Relaxed structures: I-42d ZnSnP2(110) on Pm-3m CsHgF3(110)

2 cells of ZnSnP2(110) on 3 of CsHgF3(110), with [1-10] along [1-11]; the film is strained by −0.5% and −0.8% in the plane and +0.6% along its normal. The learned potential PET-MAD placed the film on the substrate, for up to three pairs of terminations. DFT then relaxed up to 6 Å on each side of the interface, with the rest of the substrate held and the rest of the film rigid, and the same atoms of each slab alone.

The interface (21 Cs, 63 F, 21 Hg, 48 P, 24 Sn and 24 Zn atoms), relaxed in r2SCAN+rVV10:
201
Lattice="4.5725 6.4665 0 -9.145 6.4665 0 0 0 60.48" pbc="T T F"
F -6.861 4.933 7.135
F -2.289 4.933 7.135
F 2.284 4.933 7.135
F 0.002 2.889 8.447
Hg -2.285 3.244 8.358
Hg 2.288 3.244 8.358
Cs -4.574 6.312 8.421
Cs -0.002 6.312 8.421
F -4.57 9.356 8.447
F 0.002 9.356 8.447
Hg -2.285 9.711 8.358
Cs -4.574 12.778 8.421
F -6.858 8.072 9.769
F -2.285 8.072 9.769
F 2.287 8.072 9.769
F -6.863 4.86 10.153
F -2.291 4.86 10.153
F 2.282 4.86 10.153
F 0.005 0.113 11.608
Cs -4.571 3.266 11.606
Cs 0.002 3.266 11.606
Hg -6.856 6.524 11.614
Hg -2.283 6.524 11.614
Hg 2.289 6.524 11.614
F -4.568 6.579 11.608
F 0.005 6.579 11.608
Cs -4.571 9.732 11.606
F -2.286 1.617 13.224
F -6.859 4.85 13.224
F -2.286 4.85 13.224
F 2.286 4.85 13.224
F -6.859 8.083 13.224
F -2.286 8.083 13.224
Cs 0 0 14.84
F -4.572 3.233 14.84
Hg -2.286 3.233 14.84
F 0 3.233 14.84
Hg 2.286 3.233 14.84
Cs -4.572 6.466 14.84
Cs 0 6.466 14.84
F -4.572 9.7 14.84
Hg -2.286 9.7 14.84
F -2.286 1.617 16.457
F -6.859 4.85 16.457
F -2.286 4.85 16.457
F 2.286 4.85 16.457
F -6.859 8.083 16.457
F -2.286 8.083 16.457
F 0 0 18.073
Cs -4.572 3.233 18.073
Cs 0 3.233 18.073
Hg -6.859 6.466 18.073
F -4.572 6.466 18.073
Hg -2.286 6.467 18.073
F 0 6.466 18.073
Hg 2.286 6.466 18.073
Cs -4.572 9.7 18.073
F -2.286 1.617 19.69
F -6.859 4.85 19.69
F -2.286 4.85 19.69
F 2.286 4.85 19.69
F -6.859 8.083 19.69
F -2.286 8.083 19.69
Cs 0 0 21.307
F -4.572 3.233 21.307
Hg -2.286 3.233 21.307
F 0 3.233 21.307
Hg 2.286 3.233 21.307
Cs -4.572 6.466 21.307
Cs 0 6.466 21.307
F -4.572 9.7 21.307
Hg -2.286 9.7 21.307
F -2.286 1.617 22.923
F -6.859 4.85 22.923
F -2.286 4.85 22.923
F 2.286 4.85 22.923
F -6.859 8.083 22.923
F -2.286 8.083 22.923
F -4.617 6.209 24.409
F 0.019 6.315 24.38
Hg -6.901 6.361 24.49
Hg 2.287 6.355 24.517
Cs -4.567 9.494 24.517
Cs 0.019 9.627 24.52
F -4.583 12.462 24.501
Hg -2.285 6.348 24.556
Cs -0.017 3.201 24.683
F -2.461 8.005 25.944
F -6.897 7.864 25.986
F 2.378 7.906 25.963
F -1.954 4.981 26.475
F 1.931 4.846 27.011
F -2.433 10.942 27.14
F -4.289 3.578 27.412
Cs -4.668 6.6 27.399
Cs -0.041 7.142 27.351
F -0.211 2.847 27.525
Cs -4.563 12.879 27.502
Hg -2.1 3.726 28.371
Hg 1.471 3.851 28.831
Hg -1.681 10.215 28.957
F -6.691 6.207 29.52
F -4.322 9.812 29.55
F 0.049 5.851 29.766
F -3.56 6.918 30.012
Sn -2.962 3.709 30.869
P 3.876 6.366 30.865
P 1.663 2.872 30.987
Zn -7.559 6.98 31.048
P -0.763 9.344 30.976
Zn -0.553 7.017 31.157
Sn -5.248 10.38 31.224
P -2.776 6.233 31.264
Zn 0.533 3.782 32.89
P -1.733 3.102 33.012
P -6.439 6.111 32.95
P 0.529 6.139 33.01
Sn 2.862 7.055 33.016
Zn -1.701 10.212 32.984
Sn -4.152 7.057 33.198
P -3.951 9.547 33.183
P 1.685 3.056 34.892
P -0.549 9.525 34.935
Zn -2.876 3.769 34.996
Sn -7.498 7.015 35.044
Sn -0.605 7.026 35.047
P 3.88 6.16 35.133
Zn -5.219 10.272 35.052
P -2.943 6.12 35.169
P -1.813 2.92 36.944
P -4.099 9.387 36.944
Sn 0.532 3.792 37.032
Zn -4.04 7.029 37.032
Zn 2.818 7.029 37.032
Sn -1.754 10.258 37.032
P -6.282 6.295 37.12
P 0.577 6.295 37.12
P -2.854 6.296 38.947
P 4.005 6.296 38.947
Sn -2.897 3.792 39.035
Zn -7.471 7.028 39.033
Zn -0.612 7.028 39.033
Sn -5.183 10.258 39.035
P 1.617 2.919 39.122
P -0.669 9.386 39.122
P -6.386 6.154 40.948
P 0.473 6.154 40.948
Zn 0.532 3.795 41.037
Sn -4.04 7.025 41.037
Sn 2.819 7.025 41.037
Zn -1.754 10.262 41.037
P -1.709 3.062 41.124
P -3.996 9.528 41.124
P 1.718 3.062 42.951
Zn -2.899 3.795 43.037
Sn -7.469 7.025 43.039
Sn -0.61 7.025 43.039
P -0.568 9.529 42.951
Zn -5.185 10.261 43.037
P -2.955 6.153 43.126
P 3.903 6.153 43.126
P -1.813 2.92 44.952
Sn 0.532 3.792 45.041
Zn -4.04 7.029 45.041
Zn 2.818 7.029 45.041
P -4.099 9.387 44.952
Sn -1.754 10.258 45.041
P -6.282 6.295 45.128
P 0.577 6.295 45.128
Sn -2.897 3.792 47.044
P -2.854 6.296 46.955
P 4.005 6.296 46.955
Zn -7.471 7.028 47.042
Zn -0.612 7.028 47.042
Sn -5.183 10.258 47.044
P 1.617 2.919 47.131
P -0.669 9.386 47.131
Zn 0.523 3.806 49.026
P -6.399 6.165 48.951
P 0.46 6.165 48.951
Sn -4.047 7.024 49.033
Sn 2.812 7.024 49.033
Zn -1.763 10.273 49.026
P -1.728 3.068 49.156
P -4.014 9.534 49.156
P 1.752 3.082 50.944
P -0.534 9.548 50.944
P -2.957 6.14 51.118
P 3.902 6.14 51.118
Sn -7.482 7.051 51.063
Sn -0.624 7.051 51.063
Zn -2.844 3.762 51.182
Zn -5.13 10.229 51.182
Zn -4.312 7.289 52.629
Zn 2.547 7.289 52.629
Sn 0.173 3.947 52.655
Sn -2.113 10.413 52.655
P -6.408 6.347 53.229
P 0.451 6.347 53.229
P -1.959 3.031 53.288
P -4.245 9.498 53.288

The strained slab of I-42d ZnSnP2(110) alone (48 P, 24 Sn and 24 Zn atoms), relaxed in r2SCAN+rVV10:
96
Lattice="4.5725 6.4665 0 -9.145 6.4665 0 0 0 35.84" pbc="T T F"
P 1.439 3.002 6.66
P -2.988 6.344 6.724
P 3.87 6.345 6.724
P -0.848 9.469 6.66
Sn -3.293 3.94 7.309
Sn -5.579 10.407 7.31
Zn -7.771 7.272 7.356
Zn -0.912 7.272 7.355
Zn 0.588 3.745 8.785
P -6.412 6.115 8.84
P 0.447 6.115 8.839
Zn -1.699 10.211 8.784
Sn -4.078 7.038 8.884
Sn 2.781 7.038 8.884
P -1.683 3.075 9.003
P -3.97 9.541 9.003
P 1.696 3.048 10.803
P -0.591 9.515 10.802
Zn -2.918 3.792 10.933
Sn -7.499 7.004 10.93
Sn -0.639 7.004 10.929
Zn -5.204 10.259 10.933
P -2.995 6.147 10.995
P 3.863 6.147 10.995
P -1.827 2.904 12.827
P -4.113 9.37 12.827
Sn 0.518 3.775 12.916
Zn -4.054 7.012 12.916
Zn 2.804 7.012 12.916
Sn -1.768 10.242 12.916
P -6.296 6.278 13.003
P 0.563 6.278 13.003
P -2.868 6.279 14.83
P 3.991 6.279 14.83
Sn -2.911 3.775 14.918
Zn -7.485 7.011 14.917
Zn -0.626 7.011 14.917
Sn -5.197 10.242 14.918
P 1.603 2.903 15.005
P -0.683 9.369 15.005
P -6.4 6.137 16.831
P 0.459 6.137 16.831
Zn 0.518 3.779 16.92
Sn -4.054 7.008 16.92
Sn 2.805 7.008 16.92
Zn -1.768 10.245 16.92
P -1.724 3.045 17.008
P -4.01 9.511 17.008
P 1.704 3.046 18.834
P -0.582 9.512 18.834
Zn -2.913 3.778 18.921
Sn -7.483 7.008 18.923
Sn -0.624 7.008 18.923
Zn -5.199 10.245 18.921
P -2.969 6.136 19.01
P 3.889 6.136 19.01
P -1.827 2.904 20.836
P -4.113 9.37 20.836
Sn 0.518 3.775 20.924
Zn -4.054 7.012 20.924
Zn 2.804 7.012 20.924
Sn -1.768 10.242 20.924
P -6.296 6.278 21.012
P 0.563 6.278 21.012
P -2.868 6.279 22.839
P 3.991 6.279 22.839
Sn -2.911 3.775 22.927
Zn -7.485 7.011 22.925
Zn -0.626 7.011 22.925
Sn -5.197 10.242 22.927
P 1.603 2.903 23.014
P -0.683 9.369 23.014
P -6.413 6.149 24.834
P 0.446 6.149 24.834
Zn 0.509 3.79 24.909
Sn -4.061 7.008 24.917
Sn 2.798 7.008 24.917
Zn -1.777 10.256 24.909
P -1.742 3.051 25.039
P -4.028 9.518 25.039
P 1.738 3.065 26.827
P -0.549 9.532 26.827
Sn -7.496 7.034 26.947
Sn -0.638 7.034 26.947
P -2.971 6.123 27.002
P 3.888 6.123 27.002
Zn -2.858 3.745 27.066
Zn -5.144 10.212 27.066
Sn 0.159 3.93 28.539
Zn -4.326 7.272 28.512
Zn 2.533 7.273 28.512
Sn -2.127 10.397 28.539
P -6.422 6.33 29.112
P 0.437 6.33 29.112
P -1.973 3.015 29.172
P -4.259 9.481 29.172
